Relaxed structures from a DFT study of AlCl3 adsorbed on amorphous Ta2O5 with 4.7 OH per nm²

They can include metastable forms and reference structures, such as a clean host or a free molecule. Learned potentials proposed many of the starting structures, and made any amorphous part.

A slab (AlCl3H12O66Ta24), relaxed in r2SCAN+rVV10 with the first 49 atoms held:
106
Lattice="11.1278 0 0 -0.443 11.4116 0 0 0 33" pbc="T T F"
H 3.724 9.519 5
H 2.882 7.387 5.176
O 2.842 9.295 5.318
O 2.924 6.495 5.567
H 0.595 9.244 5.573
H 1.855 0.684 6.546
O 0.745 9.534 6.479
H 6.773 5.905 6.679
O 9.882 7.999 6.74
O 7.698 6.181 6.752
O 4.599 10.291 6.785
O 2.536 0.328 7.125
O 4.84 5.154 7.054
Ta 2.679 9.712 7.248
Ta 3.183 6.081 7.387
O 7.596 0.341 7.471
O 9.711 10.951 7.577
H 5.228 4.593 7.747
O 1.61 5.16 7.701
O 10.525 2.332 7.774
O 10.202 5.142 7.752
Ta 9.133 6.652 7.841
O 3.209 7.957 7.753
Ta 5.841 0.005 8.033
O 1.934 2.64 7.963
Ta 10.502 9.309 8.037
O 4.866 1.625 8.154
Ta 9.224 1.087 8.33
Ta 0.371 3.85 8.551
O 7.918 2.576 8.663
O 1.227 9.525 8.707
Ta 3.028 1.444 8.814
O 8.508 8.423 8.819
O 3.427 10.754 8.916
O -0.254 7.551 9.128
O 3.652 5.793 9.381
O 8.093 5.995 9.474
O 5.946 4.169 9.618
O 5.814 10.594 9.649
Ta 7.89 4.029 9.814
O 9.86 3.814 9.904
O 9.649 0.663 10.041
O 5.704 8.032 9.97
O 10.435 9.963 10.014
O 1.763 1.004 10.234
O 3.557 2.826 10.165
O 1.224 3.877 10.188
Ta 7.494 7.897 10.373
O 2.809 8.551 10.393
Ta 4.333 4.61 10.547
Ta 0.816 8.46 10.53
Ta 4.375 9.521 10.631
Ta 0.238 0.006 11.217
O 1.275 6.729 11.361
O 7.732 9.4 11.467
O -0.057 2.03 11.555
O 8.003 3.516 11.585
O 3.769 11.213 11.557
Ta 1.938 2.71 11.711
O 1.016 9.996 11.7
O 10.294 8.085 11.76
O 2.917 4.612 11.925
O 5.387 5.473 11.906
Ta 10.034 3.602 11.976
O 9.962 5.445 11.966
O 7.713 6.835 12.007
O 4.783 8.967 12.356
O 1.635 0.879 12.736
O 3.536 2.342 12.746
O 9.739 11.095 12.696
O 0.775 3.932 12.801
Ta 1.709 5.86 12.938
Ta 3.489 0.406 13.129
Ta 9.659 7.006 13.103
Ta 8.221 10.165 13.168
O 6.785 11.362 13.215
Ta 6.499 5.939 13.346
O 2.934 7.186 13.419
O 9.409 3.209 13.759
O 0.176 6.558 13.933
O 8.685 8.481 13.967
H 3.256 4.103 14.134
O 8.36 5.702 14.148
O 2.919 10.1 14.05
Ta 4.013 8.561 14.2
O 5.615 7.211 14.255
O 4.917 0.815 14.401
O 6.318 4.327 14.354
O 2.662 4.741 14.565
Ta 8.083 3.803 14.937
O 5.564 9.712 14.981
Ta 6.599 0.374 15.061
O 8.075 10.794 15.162
O 7.42 2.058 15.264
H 6.068 9.156 15.586
H 8.478 10.36 15.918
O 3.595 8.025 15.955
Cl 2.378 2.099 16.191
Al 2.404 4.233 16.258
H 3.665 7.212 16.481
O 8.661 4.263 16.639
O 6.331 0.115 16.921
H 9.572 4.45 16.929
Cl 0.566 5.108 16.928
Cl 4.02 5.086 17.372
H 5.383 10.905 17.448

A slab (AlCl3H12O66Ta24), relaxed in r2SCAN+rVV10 with the first 49 atoms held:
106
Lattice="11.1278 0 0 -0.443 11.4116 0 0 0 33" pbc="T T F"
H 3.724 9.519 5
H 2.882 7.387 5.176
O 2.842 9.295 5.318
O 2.924 6.495 5.567
H 0.595 9.244 5.573
H 1.855 0.684 6.546
O 0.745 9.534 6.479
H 6.773 5.905 6.679
O 9.882 7.999 6.74
O 7.698 6.181 6.752
O 4.599 10.291 6.785
O 2.536 0.328 7.125
O 4.84 5.154 7.054
Ta 2.679 9.712 7.248
Ta 3.183 6.081 7.387
O 7.596 0.341 7.471
O 9.711 10.951 7.577
H 5.228 4.593 7.747
O 1.61 5.16 7.701
O 10.525 2.332 7.774
O 10.202 5.142 7.752
Ta 9.133 6.652 7.841
O 3.209 7.957 7.753
Ta 5.841 0.005 8.033
O 1.934 2.64 7.963
Ta 10.502 9.309 8.037
O 4.866 1.625 8.154
Ta 9.224 1.087 8.33
Ta 0.371 3.85 8.551
O 7.918 2.576 8.663
O 1.227 9.525 8.707
Ta 3.028 1.444 8.814
O 8.508 8.423 8.819
O 3.427 10.754 8.916
O -0.254 7.551 9.128
O 3.652 5.793 9.381
O 8.093 5.995 9.474
O 5.946 4.169 9.618
O 5.814 10.594 9.649
Ta 7.89 4.029 9.814
O 9.86 3.814 9.904
O 9.649 0.663 10.041
O 5.704 8.032 9.97
O 10.435 9.963 10.014
O 1.763 1.004 10.234
O 3.557 2.826 10.165
O 1.224 3.877 10.188
Ta 7.494 7.897 10.373
O 2.809 8.551 10.393
Ta 4.33 4.613 10.553
Ta 0.793 8.422 10.568
Ta 4.325 9.584 10.594
Ta -0.216 11.403 11.225
O -0.047 2.043 11.514
O 1.26 6.777 11.454
O 7.746 9.383 11.469
O 8.01 3.519 11.592
Ta 1.958 2.686 11.692
O 0.982 9.966 11.734
O 3.659 11.059 11.686
O 10.222 8.086 11.752
O 5.392 5.472 11.903
Ta 10.042 3.584 11.968
O 2.94 4.553 11.956
O 9.976 5.423 11.966
O 7.686 6.79 12.007
O 4.909 8.963 12.338
O 1.602 0.883 12.674
O 3.586 2.24 12.707
O 9.723 11.109 12.696
O 0.81 3.903 12.833
Ta 1.741 5.774 13.034
Ta 9.656 6.981 13.101
O 3.165 7.049 13.21
Ta 8.253 10.101 13.192
Ta 3.406 0.429 13.277
Ta 6.538 5.841 13.336
O 6.746 11.185 13.258
O 9.454 3.107 13.741
O 0.155 6.575 13.914
Ta 4.22 8.375 13.983
O 8.613 8.399 13.973
O 8.368 5.603 14.146
O 6.351 4.162 14.22
O 3.001 9.946 14.158
O 4.986 0.743 14.417
O 5.659 7.056 14.388
O 2.348 5.291 14.839
Ta 8.085 3.68 14.884
Ta 6.621 0.248 15.119
O 5.524 9.568 15.114
O 8.113 10.727 15.188
O 7.475 1.951 15.279
H 1.88 4.638 15.369
Cl 2.193 0.699 15.495
O 3.087 8.062 15.693
H 2.672 7.189 15.788
H 5.95 9.082 15.829
Al 2.228 9.735 15.839
Cl 0.157 9.17 15.878
H 8.634 10.342 15.902
O 8.62 4.203 16.607
O 6.31 0.044 16.966
H 8.627 3.707 17.428
H 5.116 11.02 17.41
Cl 3.131 10.17 17.769

A slab (AlCl3H12O66Ta24), relaxed in r2SCAN+rVV10 with the first 49 atoms held:
106
Lattice="11.1278 0 0 -0.443 11.4116 0 0 0 33" pbc="T T F"
H 3.724 9.519 5
H 2.882 7.387 5.176
O 2.842 9.295 5.318
O 2.924 6.495 5.567
H 0.595 9.244 5.573
H 1.855 0.684 6.546
O 0.745 9.534 6.479
H 6.773 5.905 6.679
O 9.882 7.999 6.74
O 7.698 6.181 6.752
O 4.599 10.291 6.785
O 2.536 0.328 7.125
O 4.84 5.154 7.054
Ta 2.679 9.712 7.248
Ta 3.183 6.081 7.387
O 7.596 0.341 7.471
O 9.711 10.951 7.577
H 5.228 4.593 7.747
O 1.61 5.16 7.701
O 10.525 2.332 7.774
O 10.202 5.142 7.752
Ta 9.133 6.652 7.841
O 3.209 7.957 7.753
Ta 5.841 0.005 8.033
O 1.934 2.64 7.963
Ta 10.502 9.309 8.037
O 4.866 1.625 8.154
Ta 9.224 1.087 8.33
Ta 0.371 3.85 8.551
O 7.918 2.576 8.663
O 1.227 9.525 8.707
Ta 3.028 1.444 8.814
O 8.508 8.423 8.819
O 3.427 10.754 8.916
O -0.254 7.551 9.128
O 3.652 5.793 9.381
O 8.093 5.995 9.474
O 5.946 4.169 9.618
O 5.814 10.594 9.649
Ta 7.89 4.029 9.814
O 9.86 3.814 9.904
O 9.649 0.663 10.041
O 5.704 8.032 9.97
O 10.435 9.963 10.014
O 1.763 1.004 10.234
O 3.557 2.826 10.165
O 1.224 3.877 10.188
Ta 7.494 7.897 10.373
O 2.809 8.551 10.393
Ta 0.813 8.463 10.533
Ta 4.331 4.611 10.551
Ta 4.37 9.523 10.638
Ta 0.236 0.011 11.217
O 1.279 6.746 11.387
O -0.054 2.039 11.548
O 7.729 9.397 11.47
O 8.012 3.53 11.593
O 3.751 11.164 11.598
Ta 1.959 2.702 11.71
O 1.006 9.991 11.704
O 10.286 8.085 11.76
O 2.922 4.598 11.935
O 5.389 5.486 11.896
Ta 10.039 3.598 11.978
O 10.005 5.44 11.973
O 7.726 6.827 12.001
O 4.784 8.921 12.36
O 1.618 0.868 12.713
O 3.574 2.284 12.674
O 9.733 11.101 12.696
O 0.796 3.912 12.841
Ta 1.687 5.827 12.942
Ta 9.664 7.005 13.107
Ta 3.457 0.397 13.162
Ta 8.224 10.158 13.169
O 6.777 11.336 13.221
Ta 6.516 5.926 13.332
O 2.987 7.089 13.433
O 9.415 3.187 13.76
O 0.171 6.572 13.952
O 8.682 8.471 13.972
O 2.912 10.046 14.037
O 8.368 5.682 14.137
Ta 4.017 8.528 14.181
O 6.321 4.303 14.32
O 5.626 7.166 14.285
O 4.909 0.778 14.422
O 2.541 4.848 14.708
H 3.432 5.212 14.798
Ta 8.073 3.778 14.922
O 5.553 9.673 14.985
Ta 6.593 0.346 15.068
O 8.072 10.773 15.166
O 7.413 2.031 15.253
H 6.092 9.105 15.547
Cl 2.08 1.693 15.64
O 3.56 8.005 15.948
H 8.475 10.334 15.92
Al 2.312 3.776 16.125
H 3.523 7.237 16.522
O 8.61 4.255 16.633
O 6.345 0.077 16.931
H 9.525 4.307 16.965
Cl 4.093 4.204 17.216
Cl 0.576 4.465 17.176
H 5.397 10.858 17.446

A slab (AlCl3H12O66Ta24), relaxed in r2SCAN+rVV10 with the first 49 atoms held:
106
Lattice="11.1278 0 0 -0.443 11.4116 0 0 0 33" pbc="T T F"
H 3.724 9.519 5
H 2.882 7.387 5.176
O 2.842 9.295 5.318
O 2.924 6.495 5.567
H 0.595 9.244 5.573
H 1.855 0.684 6.546
O 0.745 9.534 6.479
H 6.773 5.905 6.679
O 9.882 7.999 6.74
O 7.698 6.181 6.752
O 4.599 10.291 6.785
O 2.536 0.328 7.125
O 4.84 5.154 7.054
Ta 2.679 9.712 7.248
Ta 3.183 6.081 7.387
O 7.596 0.341 7.471
O 9.711 10.951 7.577
H 5.228 4.593 7.747
O 1.61 5.16 7.701
O 10.525 2.332 7.774
O 10.202 5.142 7.752
Ta 9.133 6.652 7.841
O 3.209 7.957 7.753
Ta 5.841 0.005 8.033
O 1.934 2.64 7.963
Ta 10.502 9.309 8.037
O 4.866 1.625 8.154
Ta 9.224 1.087 8.33
Ta 0.371 3.85 8.551
O 7.918 2.576 8.663
O 1.227 9.525 8.707
Ta 3.028 1.444 8.814
O 8.508 8.423 8.819
O 3.427 10.754 8.916
O -0.254 7.551 9.128
O 3.652 5.793 9.381
O 8.093 5.995 9.474
O 5.946 4.169 9.618
O 5.814 10.594 9.649
Ta 7.89 4.029 9.814
O 9.86 3.814 9.904
O 9.649 0.663 10.041
O 5.704 8.032 9.97
O 10.435 9.963 10.014
O 1.763 1.004 10.234
O 3.557 2.826 10.165
O 1.224 3.877 10.188
Ta 7.494 7.897 10.373
O 2.809 8.551 10.393
Ta 4.323 4.607 10.549
Ta 0.795 8.426 10.556
Ta 4.364 9.531 10.564
Ta -0.223 11.407 11.231
O 1.244 6.761 11.425
O 7.706 9.39 11.481
O 3.76 11.171 11.518
O -0.042 2.037 11.564
O 8.003 3.518 11.592
Ta 1.952 2.713 11.718
O 10.225 8.079 11.726
O 0.991 9.986 11.719
O 5.388 5.486 11.871
Ta 10.024 3.585 12.001
O 2.925 4.59 11.96
O 9.987 5.419 11.99
O 7.718 6.803 11.98
O 4.869 9.016 12.321
O 3.579 2.255 12.656
O 9.675 11.111 12.69
O 1.616 0.869 12.779
O 0.805 3.916 12.863
Ta 1.721 5.818 13.025
Ta 3.464 0.358 13.09
Ta 9.644 7.004 13.097
O 3.04 7.176 13.242
Ta 8.175 10.149 13.191
Ta 6.518 5.912 13.303
O 6.665 11.249 13.265
O 9.399 3.169 13.772
O 0.145 6.629 13.928
Ta 4.071 8.542 14.005
O 8.662 8.469 13.965
O 2.891 10.007 13.969
O 8.345 5.659 14.138
O 5.683 7.237 14.166
O 6.292 4.274 14.289
O 4.793 0.748 14.468
O 2.41 5.364 14.836
Ta 8.005 3.747 14.91
Ta 6.497 0.305 15.122
O 5.38 9.641 15.141
O 7.354 1.994 15.223
O 7.959 10.71 15.206
H 1.995 4.76 15.459
H 3.094 6.727 15.569
H 5.937 9.081 15.718
O 3.535 7.601 15.8
H 8.299 10.207 15.952
O 8.567 4.219 16.625
O 6.258 0.115 16.971
H 8.274 4.895 17.244
Cl 6.397 7.549 17.26
Al 4.228 7.611 17.461
H 5.335 10.896 17.533
Cl 3.735 9.489 18.344
Cl 3.47 5.887 18.406

A slab (H12O66Ta24), relaxed in r2SCAN+rVV10 with the first 49 atoms held:
102
Lattice="11.1278 0 0 -0.443 11.4116 0 0 0 29" pbc="T T F"
H 3.724 9.519 5
H 2.882 7.387 5.176
O 2.842 9.295 5.318
O 2.924 6.495 5.567
H 0.595 9.244 5.573
H 1.855 0.684 6.546
O 0.745 9.534 6.479
H 6.773 5.905 6.679
O 9.882 7.999 6.74
O 7.698 6.181 6.752
O 4.599 10.291 6.785
O 2.536 0.328 7.125
O 4.84 5.154 7.054
Ta 2.679 9.712 7.248
Ta 3.183 6.081 7.387
O 7.596 0.341 7.471
O 9.711 10.951 7.577
H 5.228 4.593 7.747
O 1.61 5.16 7.701
O 10.525 2.332 7.774
O 10.202 5.142 7.752
Ta 9.133 6.652 7.841
O 3.209 7.957 7.753
Ta 5.841 0.005 8.033
O 1.934 2.64 7.963
Ta 10.502 9.309 8.037
O 4.866 1.625 8.154
Ta 9.224 1.087 8.33
Ta 0.371 3.85 8.551
O 7.918 2.576 8.663
O 1.227 9.525 8.707
Ta 3.028 1.444 8.814
O 8.508 8.423 8.819
O 3.427 10.754 8.916
O -0.254 7.551 9.128
O 3.652 5.793 9.381
O 8.093 5.995 9.474
O 5.946 4.169 9.618
O 5.814 10.594 9.649
Ta 7.89 4.029 9.814
O 9.86 3.814 9.904
O 9.649 0.663 10.041
O 5.704 8.032 9.97
O 10.435 9.963 10.014
O 1.763 1.004 10.234
O 3.557 2.826 10.165
O 1.224 3.877 10.188
Ta 7.494 7.897 10.373
O 2.809 8.551 10.393
Ta 0.811 8.428 10.544
Ta 4.328 4.613 10.551
Ta 4.378 9.512 10.611
Ta -0.209 11.406 11.215
O 1.217 6.759 11.401
O 7.703 9.412 11.462
O 3.758 11.203 11.508
O -0.043 2.032 11.558
O 8.009 3.508 11.586
Ta 1.952 2.716 11.716
O 10.201 8.101 11.715
O 0.994 9.985 11.723
O 5.369 5.527 11.884
Ta 10.042 3.595 11.976
O 2.923 4.592 11.952
O 9.951 5.434 11.998
O 7.693 6.829 12.002
O 4.824 9.002 12.342
O 3.566 2.274 12.68
O 9.699 11.112 12.692
O 1.615 0.871 12.769
O 0.791 3.927 12.839
Ta 1.75 5.841 13.012
Ta 3.459 0.362 13.076
Ta 9.653 7.024 13.085
O 3.079 7.15 13.203
Ta 8.194 10.158 13.156
O 6.695 11.3 13.241
Ta 6.478 5.966 13.327
O 9.403 3.172 13.752
O 0.154 6.669 13.909
O 8.651 8.492 13.967
O 2.89 10.059 14.009
Ta 3.994 8.527 14.145
O 8.327 5.686 14.16
O 6.274 4.302 14.262
O 5.665 7.262 14.277
O 4.808 0.778 14.463
O 2.334 5.286 14.819
Ta 8.015 3.786 14.858
Ta 6.515 0.35 15.055
O 5.409 9.697 15.139
O 7.348 2.047 15.221
O 7.991 10.759 15.17
H 1.843 4.635 15.325
H 6.087 9.101 15.48
H 2.973 6.87 15.751
O 3.329 7.78 15.757
H 8.389 10.31 15.918
O 8.54 4.226 16.618
O 6.356 0.178 16.964
H 8.429 3.673 17.395
H 5.484 10.865 17.422
